Relaxed structures from a DFT study of the intrinsic stacking fault on (111) in a random zinc-blende In0.25Al0.75P alloy

They can include metastable forms and reference structures, such as a clean host or a free molecule. Learned potentials proposed many of the starting structures, and made any amorphous part.

The alloy (54 Al, 18 In and 72 P atoms), relaxed in r2SCAN:
144
Lattice="11.8375 -6.8344 0 0 13.6687 0 1.9729 1.1391 19.3512" pbc="T T T"
In 9.882 -5.627 0.406
Al 7.886 -2.27 0.358
Al 5.891 1.101 0.402
Al 9.874 1.088 0.375
Al 2.003 1.162 0.417
Al 0.048 4.559 0.36
Al 3.891 4.554 0.429
In 7.823 4.584 0.422
Al 1.985 7.939 0.429
Al 5.884 8.003 0.394
In 0.058 11.374 0.413
Al 3.962 11.354 0.409
P 7.901 -2.421 2.733
P 11.998 -2.388 2.73
P 5.814 1.213 2.747
P 9.968 1.211 2.728
P 1.964 1.126 2.812
P 3.962 4.565 2.82
P 1.956 7.94 2.834
P 5.91 7.969 2.789
P 3.783 11.295 2.78
P 11.809 4.576 2.949
P 7.887 4.755 2.935
P 9.901 7.986 2.945
In 5.863 -1.164 3.589
In 9.949 -1.17 3.574
Al 3.897 2.302 3.615
Al 11.863 2.298 3.645
Al 2.003 5.659 3.599
Al 7.885 9.044 3.63
Al 3.934 9.062 3.568
Al 1.93 12.546 3.625
Al 11.879 -4.572 3.655
In 7.892 2.335 3.656
Al 5.878 5.737 3.662
Al 9.878 5.743 3.714
P 4.067 9.049 5.933
P 3.927 2.273 6.023
P 11.746 2.352 6.04
P 1.986 5.538 5.984
P 7.908 8.982 6.023
P 1.847 12.627 6.002
P 11.826 -4.544 6.054
P 10.031 -1.057 6.1
P 5.931 -0.984 6.107
P 5.899 5.644 6.063
P 9.83 5.696 6.09
P 7.886 2.298 6.192
Al 1.954 1.184 6.85
Al 3.94 4.512 6.848
Al 11.799 4.605 6.83
In 1.983 7.925 6.843
Al 5.938 7.902 6.822
Al 9.897 7.945 6.847
In 7.954 -2.277 6.857
Al 11.877 -2.306 6.879
Al 5.89 1.231 6.893
Al 9.855 1.169 6.892
Al 7.885 4.57 6.891
In 3.899 11.405 6.866
P 11.847 4.657 9.215
P 5.845 7.896 9.207
P 9.996 7.917 9.239
P 11.852 -2.286 9.278
P 9.744 1.089 9.262
P 1.987 1.165 9.252
P 5.87 1.297 9.273
P 3.919 4.538 9.255
P 7.913 4.579 9.289
P 7.989 -2.209 9.364
P 2.068 7.878 9.383
P 3.82 11.326 9.393
Al 5.897 5.65 10.009
Al 11.872 -4.548 10.073
Al 9.923 -1.125 10.118
Al 3.901 2.31 10.086
Al 7.862 2.311 10.08
In 11.819 2.278 10.09
Al 1.973 5.633 10.098
Al 9.894 5.691 10.061
Al 3.979 9.068 10.091
In 7.913 9.072 10.1
Al 1.931 12.588 10.075
In 5.886 -1.081 10.168
P 5.927 5.556 12.371
P 4.119 9.157 12.44
P 1.959 12.677 12.449
P 11.813 -4.535 12.473
P 9.867 -1.121 12.508
P 3.896 2.274 12.481
P 7.867 2.25 12.478
P 1.849 5.618 12.478
P 9.998 5.611 12.452
P 11.758 2.2 12.607
P 7.926 9.243 12.615
P 5.914 -1.086 12.706
Al 5.88 3.359 13.221
Al 9.906 -3.359 13.323
Al 3.912 0.035 13.319
Al 7.929 0.009 13.328
Al 11.808 -0.038 13.347
Al 1.938 3.394 13.304
Al 9.825 3.367 13.277
In 3.938 6.791 13.329
In 7.92 6.812 13.304
Al 11.836 6.89 13.275
In 2.017 10.28 13.292
Al 5.964 10.304 13.385
P 9.828 3.276 15.634
P 5.762 3.451 15.582
P 9.898 -3.355 15.716
P 3.791 -0.094 15.687
P 8.006 -0.067 15.707
P 11.883 0.001 15.738
P 1.954 3.44 15.702
P 11.803 6.976 15.662
P 7.88 6.968 15.824
P 2.114 10.155 15.814
P 5.949 10.254 15.768
P 3.972 6.826 15.872
Al 7.92 -2.294 16.536
Al 11.856 -2.247 16.512
In 5.885 1.094 16.514
Al 9.905 1.084 16.546
Al 1.951 1.181 16.481
Al 3.904 4.55 16.532
In 7.833 4.546 16.526
In 11.845 4.56 16.464
Al 9.858 8.071 16.49
Al 3.992 11.355 16.548
Al 2 7.929 16.588
Al 5.907 8.013 16.612
P 2.086 1.206 18.846
P 9.768 8.076 18.848
P 7.902 -2.267 18.939
P 11.859 -2.11 18.884
P 3.952 4.538 18.925
P 4.084 11.293 18.917
P 9.848 1.143 18.955
P 7.733 4.471 19.037
P 11.814 4.451 18.974
P 1.997 7.966 18.974
P 5.914 7.958 19.001
P 5.908 1.099 19.061

The alloy (54 Al, 18 In and 72 P atoms), relaxed in r2SCAN:
144
Lattice="11.8375 -6.8344 0 0 13.6687 0 -1.9729 1.1391 19.3501" pbc="T T T"
Al 7.886 -2.271 0.322
In 9.875 -5.616 0.405
Al 5.886 1.097 0.407
Al 9.869 1.079 0.397
Al 2 1.165 0.413
Al 0.048 4.565 0.369
Al 3.883 4.557 0.434
In 7.817 4.582 0.415
Al 1.996 7.933 0.406
Al 5.882 8.011 0.4
Al 3.965 11.346 0.421
In 0.057 11.379 0.429
P 7.902 -2.428 2.679
P 0.164 4.457 2.746
P 1.964 1.135 2.804
P 5.811 1.204 2.755
P 9.962 1.189 2.76
P 3.953 4.573 2.828
P 1.98 7.928 2.797
P 5.907 7.986 2.802
P 3.8 11.284 2.801
P 9.889 -5.662 2.943
P 7.88 4.758 2.925
P -0.024 11.416 2.971
In 5.897 -1.179 3.584
In 9.923 -1.209 3.594
Al 1.953 -1.111 3.617
Al 3.896 2.308 3.614
Al 2.001 5.674 3.627
Al 3.924 9.049 3.611
Al 0.061 9.11 3.593
Al 7.875 9.075 3.64
Al 0.04 2.265 3.651
In 7.882 2.342 3.662
Al 5.873 5.752 3.651
Al 9.863 5.763 3.693
P 1.999 -0.971 5.983
P -0.008 2.276 6.047
P 3.941 2.306 6.02
P 1.964 5.635 6.036
P 5.867 5.702 6.043
P 0.125 9.039 5.956
P 3.967 8.977 6.006
P 7.858 9.121 6.045
P 9.884 -1.308 6.126
P 6.093 -1.053 6.102
P 9.733 5.79 6.054
P 7.805 2.359 6.199
In 3.998 -2.271 6.821
Al 1.975 1.228 6.842
Al 3.942 4.551 6.849
Al 2.005 7.891 6.813
Al 5.94 7.938 6.845
In -0.013 11.417 6.844
Al 9.838 -5.642 6.852
Al 7.91 -2.323 6.911
In 9.894 1.094 6.912
Al 5.872 1.174 6.88
Al 0.026 4.503 6.883
Al 7.83 4.631 6.864
P 1.938 1.291 9.232
P 7.893 4.674 9.241
P 1.901 7.887 9.2
P 6.045 7.912 9.237
P 9.877 -5.658 9.254
P 7.894 -2.29 9.302
P 4.03 -2.212 9.334
P 5.774 1.087 9.254
P -0.012 4.536 9.281
P 3.971 4.563 9.258
P 9.964 1.049 9.44
P -0.116 11.333 9.377
Al 1.967 5.644 10.011
Al 7.919 -4.553 10.084
Al 9.866 -1.208 10.11
Al 5.957 -1.128 10.112
Al -0.03 2.302 10.075
Al 3.908 2.308 10.08
In 7.854 2.281 10.083
Al 5.935 5.69 10.067
Al 9.83 5.762 10.071
Al 0.046 9.077 10.096
In 3.964 9.073 10.09
In 1.943 -1.076 10.163
P 1.988 5.557 12.372
P 9.853 5.842 12.448
P 0.178 9.162 12.443
P 7.866 -4.542 12.481
P 9.739 -1.223 12.486
P 5.914 -1.121 12.503
P -0.043 2.268 12.473
P 3.916 2.253 12.478
P 6.044 5.611 12.456
P 7.803 2.2 12.604
P 3.979 9.247 12.607
P 1.969 -1.083 12.701
Al 1.932 3.36 13.225
Al 5.959 -3.36 13.321
Al 9.835 -3.45 13.301
Al -0.033 0.033 13.321
Al 3.981 0.012 13.328
Al 7.858 -0.039 13.341
Al 5.875 3.368 13.28
In 9.904 3.442 13.288
In -0.007 6.792 13.323
In 3.974 6.819 13.307
Al 7.89 6.883 13.279
Al 2.021 10.308 13.384
P 5.883 3.281 15.638
P 1.817 3.45 15.586
P 5.955 -3.354 15.713
P 9.852 -3.4 15.698
P 4.061 -0.065 15.706
P 7.937 0.002 15.732
P 7.859 6.969 15.668
P -0.153 13.575 15.689
P 10.008 3.32 15.813
P 3.939 6.968 15.825
P 2.004 10.255 15.765
P 0.028 6.828 15.869
Al 9.843 -5.656 16.485
Al 3.974 -2.294 16.528
Al 7.917 -2.248 16.501
In 1.94 1.091 16.52
Al 5.961 1.088 16.542
In 3.885 4.546 16.53
Al -0.042 4.552 16.531
In 7.904 4.554 16.478
Al 5.914 8.073 16.492
Al 0.047 11.357 16.549
Al 9.891 1.093 16.587
Al 1.966 8.012 16.605
P 3.951 -2.267 18.926
P 7.92 -2.106 18.87
P 5.898 1.148 18.949
P -1.867 1.207 18.851
P 0.001 4.542 18.925
P 5.818 8.078 18.851
P 0.136 11.297 18.92
P 9.886 1.133 18.974
P 7.87 4.444 18.992
P 3.778 4.468 19.042
P 1.978 7.955 18.99
P 1.957 1.092 19.068

The alloy (54 Al, 18 In and 72 P atoms), relaxed in r2SCAN:
144
Lattice="11.8375 -6.8344 0 0 13.6687 0 0 -2.2781 19.3523" pbc="T T T"
Al 7.884 -2.261 0.33
In 9.879 -5.633 0.39
Al 3.967 -2.308 0.389
Al 5.892 1.092 0.408
Al 9.874 1.08 0.375
Al 2.008 1.154 0.415
Al 3.893 4.546 0.427
Al 0.039 4.561 0.389
In 7.831 4.579 0.419
Al 1.988 7.945 0.421
Al 5.88 8.008 0.42
In 0.064 11.38 0.417
P 7.892 -2.399 2.693
P 9.965 1.2 2.728
P 3.792 -2.356 2.753
P 1.976 1.108 2.81
P 5.818 1.19 2.76
P 0.143 4.456 2.773
P 3.969 4.55 2.813
P 1.961 7.959 2.82
P 5.905 7.987 2.831
P 9.897 -5.687 2.923
P 7.901 4.751 2.931
P 11.819 4.589 2.954
Al 7.908 -4.58 3.602
In 5.866 -1.185 3.625
In 9.908 -1.17 3.622
Al 1.953 -1.137 3.649
Al 0.048 2.233 3.63
Al 3.903 2.284 3.623
Al 2.022 5.678 3.568
Al 5.887 5.727 3.648
Al 0.019 9.14 3.619
Al 3.915 9.107 3.583
In 7.892 2.33 3.653
Al 9.884 5.748 3.72
P 2.092 5.635 5.934
P 8.046 -4.461 5.977
P 1.963 -1.141 6.047
P 0.029 2.126 6.009
P 3.941 2.22 6.036
P 11.693 2.357 5.998
P 5.929 5.573 6.034
P 3.947 9.274 5.956
P 9.842 5.705 6.102
P 5.91 -1.12 6.166
P 9.771 -1.062 6.164
P 7.853 2.27 6.187
Al 3.964 4.481 6.812
In 1.94 8.002 6.837
In 5.967 8.005 6.803
Al 9.884 -5.704 6.855
Al 7.86 -2.268 6.887
Al 3.924 -2.209 6.865
Al 1.985 1.097 6.858
Al 5.9 1.139 6.91
Al 9.828 1.192 6.893
In 0.027 4.508 6.876
Al 7.909 4.534 6.878
Al 11.819 4.59 6.85
P 3.899 -2.137 9.25
P 3.87 4.47 9.199
P 9.869 -5.691 9.261
P 7.761 -2.34 9.259
P 1.95 1.119 9.262
P 5.932 1.149 9.304
P 9.879 1.245 9.264
P 8.015 4.503 9.262
P 6.012 8.052 9.319
P 0.013 11.415 9.253
P 0.102 4.461 9.409
P 1.857 7.913 9.37
Al 3.922 2.23 10.021
Al 11.835 -4.623 10.098
Al 7.94 -4.547 10.114
In 9.839 -1.15 10.09
Al 1.934 -1.115 10.075
Al 5.88 -1.121 10.081
Al 7.912 2.274 10.077
Al 11.81 2.34 10.086
Al 2.014 5.656 10.089
In 5.929 5.669 10.087
Al 9.897 5.712 10.068
In 3.918 9.165 10.166
P 3.951 2.142 12.379
P 2.147 5.742 12.438
P 11.712 -4.638 12.478
P 7.89 -4.544 12.504
P 5.89 -1.17 12.479
P 1.928 -1.145 12.473
P 8.019 2.196 12.464
P 11.828 2.424 12.458
P 9.843 5.718 12.47
P 9.779 -1.223 12.608
P 5.95 5.831 12.605
P 3.943 9.162 12.702
Al 3.905 -0.056 13.224
Al 11.807 -6.861 13.303
Al 9.832 -3.461 13.344
Al 5.956 -3.411 13.327
Al 7.849 -0.051 13.277
In 1.961 3.376 13.332
In 5.943 3.403 13.306
Al 9.864 3.473 13.276
In 0.04 6.857 13.291
Al 7.933 6.889 13.322
Al 1.944 10.287 13.319
Al 3.991 6.886 13.387
P 7.857 -0.136 15.633
P 3.788 0.042 15.586
P 11.823 -6.811 15.7
P 6.035 -3.486 15.703
P 9.912 -3.416 15.735
P 9.831 3.561 15.665
P 7.928 6.897 15.715
P 1.823 10.161 15.684
P 5.907 3.553 15.827
P 0.142 6.736 15.814
P 3.977 6.837 15.768
P 2 3.412 15.878
Al 9.888 -5.663 16.511
In 3.916 -2.319 16.505
Al 7.933 -2.329 16.537
Al 1.928 1.136 16.543
In 5.862 1.129 16.529
In 9.876 1.143 16.467
Al 11.82 4.599 16.477
Al 7.882 4.656 16.495
Al 2.019 7.94 16.542
Al 5.949 7.955 16.532
Al 0.027 4.51 16.593
Al 3.937 4.598 16.62
P 0.116 -2.212 18.841
P 9.888 -5.528 18.883
P 7.875 -2.268 18.942
P 1.97 1.121 18.941
P 7.784 4.657 18.855
P 2.112 7.88 18.91
P 5.93 7.98 18.932
P 3.939 -2.316 19.049
P 5.765 1.046 19.042
P 9.851 1.029 18.979
P 0.026 4.544 18.98
P 3.945 4.539 19.01

The alloy (54 Al, 18 In and 72 P atoms), relaxed in r2SCAN:
144
Lattice="11.8375 -6.8344 0 0 13.6687 0 -1.9729 1.1391 19.3536" pbc="T T T"
Al 7.88 -2.274 0.325
In 9.892 -5.628 0.398
Al 5.894 1.101 0.407
Al 9.863 1.075 0.37
Al 2.007 1.166 0.413
Al 0.047 4.567 0.377
Al 3.895 4.559 0.43
In 7.829 4.581 0.442
Al 1.986 7.937 0.412
Al 5.887 8.006 0.393
Al 3.962 11.346 0.417
In 0.067 11.383 0.426
P 7.882 -2.43 2.688
P 9.945 1.182 2.723
P 1.97 1.14 2.805
P 5.822 1.212 2.755
P 0.155 4.468 2.757
P 3.969 4.576 2.821
P 1.954 7.94 2.811
P 5.914 7.978 2.792
P 3.787 11.284 2.794
P 9.916 -5.685 2.935
P 7.9 4.747 2.958
P -0.006 11.425 2.968
In 5.868 -1.172 3.578
In 9.902 -1.199 3.584
Al 1.961 -1.099 3.635
Al 0.048 2.271 3.645
Al 3.903 2.312 3.604
Al 2.016 5.678 3.605
Al 3.924 9.044 3.579
Al 7.904 9.05 3.6
Al 0.01 9.122 3.579
In 7.897 2.327 3.686
Al 5.89 5.75 3.652
Al 9.892 5.746 3.719
P 3.949 8.96 5.947
P -0.162 9.136 5.93
P 1.991 -0.954 6.011
P 0.021 2.318 6.033
P 3.956 2.314 6.003
P 2.059 5.613 5.991
P 5.944 5.692 6.04
P 8.008 9.022 5.979
P 9.722 -1.24 6.108
P 5.892 -1.017 6.096
P 9.88 5.714 6.094
P 7.878 2.285 6.229
In 1.937 10.282 6.745
In 5.959 -3.433 6.843
Al -0.011 0.067 6.833
Al 1.994 3.39 6.838
Al 5.885 3.441 6.847
Al 3.969 6.756 6.835
Al 9.874 -3.473 6.864
Al 7.864 -0.005 6.902
Al 3.955 0.093 6.857
Al 9.847 3.462 6.879
In -0.021 6.792 6.882
Al 7.902 6.815 6.851
P -0.104 0.099 9.215
P 4.062 0.072 9.246
P 1.943 3.378 9.242
P 5.798 3.478 9.228
P 3.935 6.702 9.229
P 9.869 -3.437 9.268
P 7.924 -0.124 9.262
P 9.973 3.502 9.263
P 7.856 6.854 9.255
P 1.892 10.216 9.261
P 6.037 -3.367 9.368
P -0.01 6.811 9.426
Al 1.97 5.628 10.046
Al 9.84 5.76 10.039
Al 7.934 -4.562 10.109
Al 9.857 -1.199 10.1
In 1.959 -1.082 10.122
Al 5.955 -1.12 10.111
Al -0.026 2.298 10.07
Al 3.915 2.299 10.077
In 7.882 2.279 10.052
Al 5.923 5.687 10.06
Al 0.008 9.107 10.088
In 3.961 9.085 10.111
P 1.998 5.549 12.409
P 9.864 5.839 12.429
P 0.146 9.172 12.443
P 7.877 -4.541 12.506
P 9.731 -1.214 12.484
P 5.9 -1.121 12.507
P -0.035 2.275 12.476
P 3.918 2.25 12.481
P 6.055 5.615 12.455
P 7.81 2.196 12.582
P 3.974 9.251 12.627
P 1.97 -1.089 12.669
Al 1.939 3.354 13.244
Al 5.959 -3.359 13.33
Al 9.844 -3.44 13.306
Al -0.026 0.032 13.304
Al 3.971 0.009 13.327
Al 7.848 -0.037 13.338
Al 5.882 3.367 13.266
In 9.888 3.452 13.308
In -0.01 6.797 13.323
In 3.986 6.821 13.322
Al 7.904 6.88 13.277
Al 2.003 10.308 13.376
P 5.888 3.279 15.627
P 1.819 3.448 15.604
P 5.955 -3.354 15.723
P 9.855 -3.392 15.703
P 4.052 -0.069 15.703
P 7.932 0.002 15.73
P 7.864 6.969 15.666
P -0.148 13.574 15.675
P 9.998 3.324 15.826
P 3.941 6.97 15.838
P 1.997 10.257 15.758
P 0.026 6.83 15.87
Al 9.851 -5.655 16.475
Al 7.917 -2.245 16.51
In 1.938 1.089 16.528
Al 5.953 1.085 16.533
In 3.894 4.545 16.532
Al -0.04 4.556 16.541
In 7.896 4.56 16.487
Al 5.92 8.072 16.498
Al 0.044 11.359 16.546
Al 3.968 11.372 16.527
Al 9.888 1.092 16.586
Al 1.962 8.017 16.609
P -1.851 1.206 18.839
P 3.949 -2.271 18.926
P 7.921 -2.109 18.883
P 5.894 1.141 18.939
P 0.005 4.546 18.936
P 5.828 8.071 18.858
P 0.137 11.295 18.916
P 9.885 1.13 18.971
P 7.875 4.449 18.998
P 3.793 4.471 19.045
P 1.973 7.959 18.996
P 1.965 1.093 19.075

The alloy (54 Al, 18 In and 72 P atoms), relaxed in r2SCAN:
144
Lattice="11.8375 -6.8344 0 0 13.6687 0 0 -2.2781 19.354" pbc="T T T"
Al 7.879 -2.269 0.33
In 9.89 -5.629 0.401
Al 3.965 -2.318 0.407
Al 5.892 1.102 0.406
Al 9.867 1.075 0.37
Al 2.009 1.169 0.412
Al 0.039 4.566 0.383
Al 3.897 4.555 0.434
In 7.832 4.585 0.437
Al 1.985 7.938 0.412
Al 5.881 8.004 0.398
In 0.068 11.385 0.412
P 7.882 -2.425 2.693
P 9.957 1.177 2.724
P 3.791 -2.381 2.78
P 1.977 1.137 2.804
P 5.819 1.208 2.755
P 0.142 4.462 2.764
P 3.973 4.568 2.826
P 1.953 7.938 2.81
P 5.906 7.971 2.797
P 9.916 -5.689 2.938
P 11.834 4.588 2.95
P 7.905 4.751 2.953
Al 7.897 -4.619 3.586
In 5.865 -1.173 3.59
In 9.896 -1.195 3.615
Al 1.961 -1.106 3.619
Al 0.054 2.26 3.648
Al 3.906 2.307 3.621
Al 2.011 5.669 3.588
Al 0.016 9.129 3.584
Al 3.918 9.055 3.571
In 7.902 2.327 3.654
Al 5.894 5.74 3.665
Al 9.902 5.741 3.718
P 11.68 2.322 5.939
P 3.934 8.988 5.938
P 7.995 -4.643 5.956
P 1.986 -0.969 5.99
P 0.034 2.298 6.039
P 3.958 2.303 6.029
P 2.054 5.604 5.964
P 5.882 -1.021 6.112
P 5.952 5.681 6.062
P 9.899 5.704 6.093
P 9.716 -1.229 6.15
P 7.884 2.284 6.186
Al 9.875 -3.493 6.829
Al 1.996 3.395 6.847
Al 3.956 6.774 6.773
Al 7.93 6.82 6.825
In 1.931 10.293 6.802
In 5.955 -3.441 6.859
Al 0.008 0.043 6.857
Al 7.838 0.022 6.914
Al 3.928 0.066 6.868
Al 5.909 3.413 6.863
Al 9.829 3.452 6.885
In 0 6.81 6.865
P 3.854 6.803 9.134
P 9.894 -3.554 9.207
P 8.004 6.895 9.211
P 0.011 0 9.259
P 3.908 -0.034 9.264
P 7.78 0.05 9.281
P 5.903 3.292 9.251
P 1.96 3.401 9.258
P 9.842 3.439 9.282
P 1.862 10.347 9.337
P 6.038 -3.37 9.389
P 0.101 6.918 9.398
Al 3.918 2.228 10.022
Al 2.008 5.672 10.049
Al 7.954 -4.57 10.11
In 9.847 -1.177 10.082
Al 1.94 -1.098 10.101
Al 5.882 -1.113 10.112
Al 0.006 2.241 10.055
Al 7.898 2.276 10.074
Al 11.801 2.349 10.115
In 5.931 5.703 10.051
Al 9.889 5.714 10.066
In 3.922 9.123 10.155
P 11.716 -4.614 12.449
P 3.957 2.143 12.389
P 2.142 5.744 12.414
P 7.892 -4.551 12.505
P 5.881 -1.162 12.51
P 1.932 -1.134 12.499
P 8.023 2.202 12.468
P 11.823 2.422 12.488
P 9.843 5.723 12.475
P 9.775 -1.233 12.607
P 5.954 5.852 12.579
P 3.937 9.145 12.695
Al 11.808 -6.84 13.292
Al 9.833 -3.465 13.344
Al 5.951 -3.419 13.32
Al 3.905 -0.047 13.251
Al 7.851 -0.047 13.28
In 1.964 3.384 13.327
In 5.947 3.422 13.295
Al 9.862 3.48 13.288
In 0.037 6.847 13.296
Al 7.935 6.89 13.328
Al 1.946 10.286 13.321
Al 3.985 6.876 13.379
P 7.863 -0.136 15.637
P 3.792 0.041 15.61
P 11.822 -6.802 15.693
P 6.031 -3.489 15.699
P 9.909 -3.421 15.734
P 9.833 3.562 15.674
P 7.926 6.894 15.72
P 1.829 10.161 15.688
P 5.911 3.559 15.819
P 0.142 6.734 15.819
P 3.975 6.83 15.76
P 1.999 3.413 15.871
Al 9.886 -5.665 16.513
In 3.919 -2.323 16.522
Al 7.93 -2.333 16.535
Al 1.928 1.141 16.544
In 5.869 1.138 16.531
In 9.878 1.144 16.478
Al 11.824 4.605 16.473
Al 7.887 4.656 16.501
Al 2.021 7.939 16.542
Al 5.944 7.954 16.528
Al 0.024 4.508 16.589
Al 3.936 4.595 16.612
P 0.122 -2.204 18.838
P 9.888 -5.527 18.886
P 7.868 -2.273 18.941
P 1.974 1.133 18.941
P 7.795 4.658 18.859
P 2.113 7.878 18.911
P 5.924 7.98 18.928
P 9.849 1.032 18.991
P 5.768 1.058 19.045
P 0.021 4.545 18.973
P 3.944 4.539 18.999
P 3.939 -2.319 19.069

The alloy (54 Al, 18 In and 72 P atoms), relaxed in r2SCAN:
144
Lattice="11.8375 -6.8344 0 0 13.6687 0 1.9729 1.1391 19.3519" pbc="T T T"
Al 7.873 -2.276 0.333
In 9.888 -5.629 0.403
Al 5.89 1.097 0.401
Al 9.867 1.079 0.372
Al 2.006 1.164 0.413
Al 0.045 4.564 0.382
Al 3.895 4.558 0.426
In 7.825 4.585 0.444
Al 1.98 7.936 0.408
Al 5.885 8.005 0.402
Al 3.965 11.349 0.419
In 0.065 11.379 0.419
P 7.871 -2.434 2.697
P 5.818 1.208 2.748
P 9.959 1.191 2.726
P 11.994 -2.369 2.763
P 1.977 1.136 2.805
P 3.974 4.575 2.814
P 1.946 7.939 2.804
P 5.914 7.976 2.804
P 3.798 11.289 2.797
P 9.919 7.986 2.94
P 11.833 4.587 2.958
P 7.9 4.757 2.96
Al 11.894 -4.57 3.649
In 5.871 -1.161 3.611
In 9.895 -1.194 3.567
Al 3.906 2.315 3.603
Al 11.857 2.297 3.607
Al 2.023 5.676 3.595
Al 3.911 9.042 3.564
Al 7.906 9.046 3.616
Al 1.96 12.561 3.626
In 7.894 2.329 3.652
Al 5.885 5.746 3.667
Al 9.901 5.747 3.716
P 3.918 8.954 5.923
P 11.874 -4.529 6.041
P 3.958 2.319 6.002
P 11.693 2.321 5.972
P 2.072 5.611 5.975
P 8.011 9.014 5.999
P 1.98 12.699 5.997
P 9.705 -1.231 6.085
P 5.891 -0.999 6.14
P 5.931 5.682 6.063
P 9.895 5.709 6.088
P 7.869 2.285 6.182
Al 9.894 -3.459 6.837
In 11.819 -0.061 6.83
Al 3.917 0.1 6.848
Al 2.004 3.4 6.841
Al 7.912 6.786 6.844
In 5.928 10.222 6.793
In 1.96 10.294 6.824
Al 7.878 0.026 6.921
Al 5.896 3.42 6.865
Al 9.813 3.455 6.862
Al 3.958 6.77 6.852
Al 11.837 6.887 6.857
P 9.986 -3.37 9.219
P 3.829 0.107 9.229
P 1.982 3.417 9.248
P 9.767 3.474 9.239
P 7.886 6.699 9.235
P 8.017 0.054 9.292
P 5.877 3.379 9.261
P 3.926 6.812 9.262
P 11.813 6.859 9.258
P 5.835 10.203 9.299
P 11.878 -0.118 9.351
P 2.074 10.338 9.366
Al 5.894 5.643 10.011
Al 11.87 -4.543 10.068
Al 9.906 -1.157 10.109
In 5.891 -1.084 10.13
Al 3.907 2.307 10.08
Al 7.867 2.3 10.076
In 11.822 2.281 10.113
Al 1.994 5.644 10.09
Al 9.877 5.688 10.06
Al 3.954 9.074 10.081
In 7.937 9.091 10.09
Al 1.947 12.607 10.073
P 5.932 5.56 12.38
P 4.094 9.152 12.439
P 11.817 -4.53 12.476
P 9.848 -1.138 12.506
P 3.905 2.276 12.482
P 7.863 2.252 12.482
P 1.859 5.624 12.476
P 10.001 5.616 12.456
P 1.969 12.678 12.456
P 11.75 2.196 12.63
P 7.934 9.256 12.609
P 5.909 -1.092 12.676
Al 5.882 3.364 13.23
Al 9.91 -3.363 13.339
Al 11.799 -0.05 13.335
Al 3.919 0.036 13.316
Al 7.918 0.004 13.321
Al 1.948 3.398 13.298
Al 9.819 3.372 13.281
In 3.942 6.792 13.344
In 7.925 6.824 13.303
Al 11.843 6.893 13.275
In 2.006 10.282 13.312
Al 5.954 10.3 13.363
P 9.829 3.282 15.638
P 5.765 3.455 15.593
P 9.902 -3.356 15.728
P 3.8 -0.092 15.683
P 8.002 -0.069 15.699
P 11.88 -0.005 15.729
P 1.959 3.443 15.698
P 11.807 6.976 15.664
P 5.946 10.254 15.749
P 7.885 6.973 15.824
P 2.111 10.159 15.831
P 3.974 6.829 15.882
Al 7.914 -2.297 16.525
Al 11.862 -2.247 16.517
In 5.888 1.095 16.519
Al 9.902 1.083 16.535
Al 1.958 1.182 16.476
Al 3.904 4.552 16.54
In 7.836 4.552 16.532
In 11.843 4.564 16.48
Al 9.862 8.071 16.499
Al 3.996 11.359 16.546
Al 1.994 7.925 16.585
Al 5.911 8.019 16.61
P 2.091 1.206 18.84
P 7.892 -2.274 18.925
P 11.861 -2.11 18.89
P 9.842 1.14 18.943
P 3.948 4.544 18.935
P 9.769 8.073 18.858
P 4.086 11.295 18.916
P 7.738 4.472 19.044
P 11.816 4.451 18.992
P 1.99 7.96 18.969
P 5.918 7.961 18.997
P 5.908 1.094 19.066
